Relaxed structures from a DFT study of atomic Cl adsorbed on Al-terminated θ-CuAl2(001) precovered with 2.7 Al per nm²

They can include metastable forms and reference structures, such as a clean host or a free molecule. Learned potentials proposed many of the starting structures, and made any amorphous part.

A slab (Al68ClCu24), relaxed in rev-vdW-DF2 with the first 48 atoms held:
93
Lattice="12.0884 0 0 0 12.0884 0 0 0 25" pbc="T T F"
Al 3.979 0.957 6
Al 10.023 0.957 6
Al 0.957 2.065 6
Al 7.001 2.065 6
Al 5.088 3.979 6
Al 11.132 3.979 6
Al 2.065 5.088 6
Al 8.11 5.088 6
Al 3.979 7.001 6
Al 10.023 7.001 6
Al 0.957 8.11 6
Al 7.001 8.11 6
Al 5.088 10.023 6
Al 11.132 10.023 6
Al 2.065 11.132 6
Al 8.11 11.132 6
Cu 0 0 7.218
Cu 6.044 0 7.218
Cu 3.022 3.022 7.218
Cu 9.066 3.022 7.218
Cu 0 6.044 7.218
Cu 6.044 6.044 7.218
Cu 3.022 9.066 7.218
Cu 9.066 9.066 7.218
Al 2.065 0.957 8.435
Al 8.11 0.957 8.435
Al 5.088 2.065 8.435
Al 11.132 2.065 8.435
Al 0.957 3.979 8.435
Al 7.001 3.979 8.435
Al 3.979 5.088 8.435
Al 10.023 5.088 8.435
Al 2.065 7.001 8.435
Al 8.11 7.001 8.435
Al 5.088 8.11 8.435
Al 11.132 8.11 8.435
Al 0.957 10.023 8.435
Al 7.001 10.023 8.435
Al 3.979 11.132 8.435
Al 10.023 11.132 8.435
Cu 0 0 9.653
Cu 6.044 0 9.653
Cu 3.022 3.022 9.653
Cu 9.066 3.022 9.653
Cu 0 6.044 9.653
Cu 6.044 6.044 9.653
Cu 3.022 9.066 9.653
Cu 9.066 9.066 9.653
Al 3.976 0.96 10.822
Al 10.017 0.954 10.821
Al 0.94 2.077 10.795
Al 6.981 2.08 10.838
Al 5.074 3.992 10.838
Al 2.078 5.094 10.829
Al 8.123 5.103 10.821
Al 3.983 7 10.839
Al 10.015 6.994 10.834
Al 0.954 8.111 10.828
Al 7.009 8.108 10.839
Al 11.141 10.004 10.816
Al 2.088 11.146 10.825
Al 8.111 11.131 10.82
Al 11.119 3.965 10.857
Al 5.11 10.018 10.869
Cu 6.052 6.054 12.049
Cu 6.058 0.03 12.066
Cu 9.03 3.021 12.078
Cu 3.017 3.051 12.14
Cu 0.008 6.018 12.134
Cu 3.05 9.073 12.143
Cu 9.081 9.065 12.12
Cu -0.001 12.07 12.107
Al 2.039 0.973 13.105
Al 5.028 2.067 13.149
Al 0.854 3.857 13.064
Al 2.134 6.934 13.086
Al 11.156 8.107 13.126
Al 0.924 9.965 13.098
Al 10.005 11.15 13.088
Al 6.972 4.04 13.165
Al 10.001 5.19 13.197
Al 5.148 8.175 13.183
Al 7.101 10.041 13.234
Al 3.89 11.169 13.211
Al 8.16 0.914 13.27
Al 11.1 1.934 13.275
Al 4.008 5.074 13.28
Al 8.093 7.083 13.258
Al 9.172 3.124 14.685
Al 6.049 6.122 14.737
Al 5.977 11.966 14.677
Al 6.662 2.394 15.288
Cl 5.946 3.014 17.21

A slab (Al68ClCu24), relaxed in rev-vdW-DF2 with the first 48 atoms held:
93
Lattice="12.0884 0 0 0 12.0884 0 0 0 25" pbc="T T F"
Al 3.979 0.957 6
Al 10.023 0.957 6
Al 0.957 2.065 6
Al 7.001 2.065 6
Al 5.088 3.979 6
Al 11.132 3.979 6
Al 2.065 5.088 6
Al 8.11 5.088 6
Al 3.979 7.001 6
Al 10.023 7.001 6
Al 0.957 8.11 6
Al 7.001 8.11 6
Al 5.088 10.023 6
Al 11.132 10.023 6
Al 2.065 11.132 6
Al 8.11 11.132 6
Cu 0 0 7.218
Cu 6.044 0 7.218
Cu 3.022 3.022 7.218
Cu 9.066 3.022 7.218
Cu 0 6.044 7.218
Cu 6.044 6.044 7.218
Cu 3.022 9.066 7.218
Cu 9.066 9.066 7.218
Al 2.065 0.957 8.435
Al 8.11 0.957 8.435
Al 5.088 2.065 8.435
Al 11.132 2.065 8.435
Al 0.957 3.979 8.435
Al 7.001 3.979 8.435
Al 3.979 5.088 8.435
Al 10.023 5.088 8.435
Al 2.065 7.001 8.435
Al 8.11 7.001 8.435
Al 5.088 8.11 8.435
Al 11.132 8.11 8.435
Al 0.957 10.023 8.435
Al 7.001 10.023 8.435
Al 3.979 11.132 8.435
Al 10.023 11.132 8.435
Cu 0 0 9.653
Cu 6.044 0 9.653
Cu 3.022 3.022 9.653
Cu 9.066 3.022 9.653
Cu 0 6.044 9.653
Cu 6.044 6.044 9.653
Cu 3.022 9.066 9.653
Cu 9.066 9.066 9.653
Al 10.018 0.944 10.814
Al 3.967 0.961 10.828
Al 0.936 2.066 10.801
Al 6.98 2.074 10.784
Al 11.137 3.968 10.838
Al 2.051 5.102 10.834
Al 8.143 5.133 10.771
Al 10.017 7.011 10.811
Al 0.941 8.113 10.807
Al 7.007 8.099 10.834
Al 5.121 10.034 10.847
Al 11.125 10.009 10.832
Al 8.097 11.136 10.841
Al 2.08 11.152 10.83
Al 5.045 4.015 10.869
Al 3.968 6.985 10.861
Cu 9.12 3.01 12.038
Cu 6.041 0.051 12.079
Cu 2.979 3.051 12.132
Cu 12.039 6.016 12.125
Cu 3.041 9.092 12.132
Cu 12.077 12.055 12.119
Cu 6.026 6.045 12.188
Cu 9.044 9.076 12.163
Al 7.045 3.879 12.916
Al 5.21 8.275 13.032
Al 2.041 0.946 13.105
Al 4.997 2.105 13.137
Al 0.825 3.862 13.074
Al 9.891 5.259 13.14
Al 1.985 7.05 13.132
Al 11.126 8.099 13.134
Al 0.917 9.952 13.099
Al 9.952 11.207 13.079
Al 3.922 11.167 13.237
Al 8.105 1.01 13.286
Al 11.096 1.915 13.291
Al 3.766 5.144 13.256
Al 7.988 7.113 13.35
Al 7.096 10.14 13.317
Al 5.944 0.019 14.749
Al 9.185 3.168 14.686
Al 5.813 5.128 14.896
Al 6.598 2.609 15.287
Cl 7.136 6.86 15.699

A slab (Al68Cu24), relaxed in rev-vdW-DF2 with the first 48 atoms held:
92
Lattice="12.0884 0 0 0 12.0884 0 0 0 25" pbc="T T F"
Al 3.979 0.957 6
Al 10.023 0.957 6
Al 0.957 2.065 6
Al 7.001 2.065 6
Al 5.088 3.979 6
Al 11.132 3.979 6
Al 2.065 5.088 6
Al 8.11 5.088 6
Al 3.979 7.001 6
Al 10.023 7.001 6
Al 0.957 8.11 6
Al 7.001 8.11 6
Al 5.088 10.023 6
Al 11.132 10.023 6
Al 2.065 11.132 6
Al 8.11 11.132 6
Cu 0 0 7.218
Cu 6.044 0 7.218
Cu 3.022 3.022 7.218
Cu 9.066 3.022 7.218
Cu 0 6.044 7.218
Cu 6.044 6.044 7.218
Cu 3.022 9.066 7.218
Cu 9.066 9.066 7.218
Al 2.065 0.957 8.435
Al 8.11 0.957 8.435
Al 5.088 2.065 8.435
Al 11.132 2.065 8.435
Al 0.957 3.979 8.435
Al 7.001 3.979 8.435
Al 3.979 5.088 8.435
Al 10.023 5.088 8.435
Al 2.065 7.001 8.435
Al 8.11 7.001 8.435
Al 5.088 8.11 8.435
Al 11.132 8.11 8.435
Al 0.957 10.023 8.435
Al 7.001 10.023 8.435
Al 3.979 11.132 8.435
Al 10.023 11.132 8.435
Cu 0 0 9.653
Cu 6.044 0 9.653
Cu 3.022 3.022 9.653
Cu 9.066 3.022 9.653
Cu 0 6.044 9.653
Cu 6.044 6.044 9.653
Cu 3.022 9.066 9.653
Cu 9.066 9.066 9.653
Al 3.968 0.951 10.823
Al 10.009 0.955 10.822
Al 0.928 2.073 10.8
Al 6.993 2.062 10.809
Al 5.063 3.978 10.819
Al 11.121 3.973 10.845
Al 2.071 5.097 10.837
Al 8.141 5.124 10.804
Al 3.985 7.003 10.846
Al 10.019 7.013 10.844
Al 0.952 8.117 10.83
Al 11.129 10.012 10.83
Al 2.083 11.137 10.829
Al 8.093 11.133 10.838
Al 6.997 8.113 10.854
Al 5.108 10.024 10.884
Cu 6.039 0.039 12.084
Cu 2.979 3.039 12.136
Cu 9.064 3.036 12.058
Cu 6.045 6.033 12.063
Cu 12.086 6.027 12.139
Cu 9.051 9.085 12.148
Cu 12.071 12.074 12.119
Cu 3.064 9.072 12.158
Al 6.947 3.929 12.989
Al 2.065 0.915 13.085
Al 0.804 3.832 13.06
Al 2.119 6.949 13.097
Al 11.152 8.131 13.13
Al 0.937 9.975 13.111
Al 9.935 11.216 13.073
Al 4.985 2.076 13.16
Al 9.985 5.204 13.191
Al 5.151 8.122 13.232
Al 8.09 1.021 13.305
Al 11.03 1.917 13.321
Al 3.965 5.06 13.252
Al 8.056 7.094 13.293
Al 7.03 10.066 13.272
Al 3.951 11.136 13.276
Al 9.088 3.186 14.716
Al 6.087 5.899 14.735
Al 5.995 0.019 14.762
Al 6.491 2.714 15.328
